Relaxed crystal structures

Cu9CoO5 (P2/c), relaxed in r2SCAN+rVV10:
{"group": "P2/n", "cell": {"a": 9.267, "b": 4.232, "c": 9.661, "beta": 91.72}, "sites": [["Co", "2a", 0, 0, 0], ["Cu", "2b", 0.5, 0.5, 0], ["Cu", "4g", 0.3004, -0.0174, 0.1003], ["Cu", "4g", 0.8993, -0.0011, 0.298], ["Cu", "4g", 0.1983, 0.4951, 0.8995], ["Cu", "4g", 0.0967, 0.4904, 0.1977], ["O", "4g", 0.1534, 0.2507, 0.0501], ["O", "4g", 0.5474, 0.2701, 0.8479], ["O", "2f", 0.75, 0.2657, 0.25]]}

Ag2Cu2O3 (I41/amd), relaxed in r2SCAN+rVV10:
{"group": "I4_1/amd", "origin": 2, "cell": {"a": 5.83, "c": 10.717}, "sites": [["Ag", "8c", 0, 0, 0], ["Cu", "8d", 0, 0, 0.5], ["O", "8e", 0, 0.25, 0.1373], ["O", "4b", 0, 0.25, 0.375]]}

Ag10Cu8Mg2O15 (I41/a), relaxed in r2SCAN+rVV10:
{"group": "I4_1/a", "origin": 2, "cell": {"a": 13.116, "c": 10.721}, "sites": [["Ag", "8c", 0, 0, 0], ["Ag", "16f", 0.2009, 0.5987, -0.0019], ["Ag", "16f", 0.397, 0.2041, 0.0036], ["Mg", "8d", 0, 0, 0.5], ["Cu", "16f", 0.2012, 0.5995, 0.4991], ["Cu", "16f", 0.4006, 0.199, 0.4993], ["O", "4a", 0, 0.25, 0.125], ["O", "16f", 0.1968, 0.8532, 0.1239], ["O", "8e", 0, 0.25, 0.3626], ["O", "16f", 0.1976, 0.8517, 0.3669], ["O", "16f", 0.4009, 0.4498, 0.3632]]}

Ag2Mg2O3 (I41/amd), relaxed in r2SCAN+rVV10:
{"group": "I4_1/amd", "origin": 2, "cell": {"a": 6.033, "c": 10.733}, "sites": [["Ag", "8c", 0, 0, 0], ["Mg", "8d", 0, 0, 0.5], ["O", "8e", 0, 0.25, 0.1279], ["O", "4b", 0, 0.25, 0.375]]}

Cu18Zn2O15 (I41/a), relaxed in r2SCAN+rVV10:
{"group": "I4_1/a", "origin": 2, "cell": {"a": 12.963, "c": 9.864}, "sites": [["Cu", "8c", 0, 0, 0], ["Cu", "16f", 0.1993, 0.5972, -0.0047], ["Cu", "16f", 0.3993, 0.1971, 0.0044], ["Zn", "8d", 0, 0, 0.5], ["Cu", "16f", 0.2017, 0.5989, 0.4967], ["Cu", "16f", 0.4015, 0.2001, 0.5006], ["O", "4a", 0, 0.25, 0.125], ["O", "16f", 0.1964, 0.8516, 0.1264], ["O", "8e", 0, 0.25, 0.387], ["O", "16f", 0.1994, 0.8548, 0.3927], ["O", "16f", 0.4024, 0.4502, 0.3833]]}

Cu2CdO2 (P-4c2), relaxed in r2SCAN+rVV10:
{"group": "P-4c2", "cell": {"a": 3.756, "c": 9.904}, "sites": [["Cd", "2c", 0, 0, 0], ["Cu", "4e", 0.2659, 0.2659, 0.25], ["O", "4i", 0, 0.5, 0.1208]]}

Cu2ZnO2 (P212121), relaxed in r2SCAN+rVV10:
{"group": "P2_12_12_1", "cell": {"a": 5.412, "b": 5.825, "c": 7.894}, "sites": [["Zn", "4a", 0.0045, 0.7474, 0.6323], ["Cu", "4a", 0.2212, 0.2279, 0.5559], ["Cu", "4a", 0.5392, 0.9638, 0.6783], ["O", "4a", 0.2783, 0.9134, 0.5268], ["O", "4a", 0.162, 0.4648, 0.7119]]}

Cu2Au2O3 (I41/amd), relaxed in r2SCAN+rVV10:
{"group": "I4_1/amd", "origin": 2, "cell": {"a": 5.917, "c": 10.488}, "sites": [["Au", "8c", 0, 0, 0], ["Cu", "8d", 0, 0, 0.5], ["O", "8e", 0, 0.25, 0.1316], ["O", "4b", 0, 0.25, 0.375]]}

Cu18Zn2O15 (I-4), relaxed in r2SCAN+rVV10:
{"group": "I-4", "cell": {"a": 12.952, "c": 9.875}, "sites": [["Cu", "8g", 0.0036, 0.7472, 0.8711], ["Cu", "8g", 0.1976, 0.3482, 0.8749], ["Cu", "8g", 0.7982, 0.1513, 0.8708], ["Cu", "8g", 0.3994, 0.9515, 0.8735], ["Cu", "8g", 0.5994, 0.5509, 0.8831], ["Cu", "8g", 0.0045, 0.7489, 0.3759], ["Cu", "8g", 0.1977, 0.3483, 0.3784], ["Cu", "8g", 0.7992, 0.1499, 0.3755], ["Cu", "8g", 0.4003, 0.9526, 0.3761], ["Zn", "8g", 0.6006, 0.551, 0.372], ["O", "2a", 0, 0, 0], ["O", "2d", 0, 0.5, 0.75], ["O", "8g", 0.2008, 0.5962, -0.0006], ["O", "8g", 0.7956, 0.8955, 0.7509], ["O", "4e", 0, 0, 0.2711], ["O", "4f", 0, 0.5, 0.487], ["O", "8g", 0.2004, 0.5967, 0.2589], ["O", "8g", 0.7978, 0.8963, 0.4887], ["O", "8g", 0.4019, 0.1998, 0.2598], ["O", "8g", 0.6036, 0.2964, 0.4836]]}

Cu18Zn2O15 (C2), relaxed in r2SCAN+rVV10:
{"group": "I2", "cell": {"a": 12.93, "b": 9.877, "c": 12.974, "beta": 89.31}, "sites": [["Cu", "4c", 0.7508, 0.8763, 0.0019], ["Cu", "4c", -0.0015, 0.1317, 0.7483], ["Cu", "4c", 0.3497, 0.8746, 0.1994], ["Cu", "4c", 0.7978, 0.1238, 0.3498], ["Cu", "4c", 0.1497, 0.875, 0.7992], ["Cu", "4c", 0.1992, 0.1296, 0.1469], ["Cu", "4c", 0.9501, 0.8756, 0.401], ["Cu", "4c", 0.6009, 0.1215, 0.9544], ["Cu", "4c", 0.5506, 0.8753, 0.601], ["Cu", "4c", 0.4017, 0.1174, 0.5514], ["Cu", "4c", 0.7508, 0.3727, 0.0045], ["Cu", "4c", -0.0009, 0.6244, 0.7475], ["Zn", "4c", 0.3487, 0.3777, 0.1968], ["Cu", "4c", 0.8007, 0.6255, 0.3491], ["Cu", "4c", 0.1478, 0.3734, 0.7965], ["Cu", "4c", 0.2, 0.6252, 0.1485], ["Cu", "4c", 0.949, 0.3735, 0.4006], ["Cu", "4c", 0.6024, 0.6266, 0.9526], ["Zn", "4c", 0.5505, 0.3744, 0.6013], ["Cu", "4c", 0.4019, 0.6269, 0.5519], ["O", "2a", 0, 0.0011, 0], ["O", "2b", 0.5, 0.7493, 0], ["O", "4c", 0.599, 0, 0.1981], ["O", "4c", 0.7966, 0.0009, 0.5929], ["O", "4c", 0.8984, 0.7486, 0.7967], ["O", "4c", 0.1986, 0.2489, 0.8955], ["O", "2a", 0, 0.2649, 0], ["O", "2a", 0, 0.7314, 0], ["O", "2b", 0.5, 0.4889, 0], ["O", "2b", 0.5, 0.0068, 0], ["O", "4c", 0.5986, 0.2634, 0.1994], ["O", "4c", 0.7996, 0.7376, 0.5917], ["O", "4c", 0.8989, 0.4874, 0.7989], ["O", "4c", 0.1987, 0.5068, 0.8959], ["O", "4c", 0.2015, 0.2647, 0.4014], ["O", "4c", 0.6016, 0.7388, 0.1967], ["O", "4c", 0.3013, 0.4883, 0.6014], ["O", "4c", 0.3989, 0.5186, 0.2976]]}
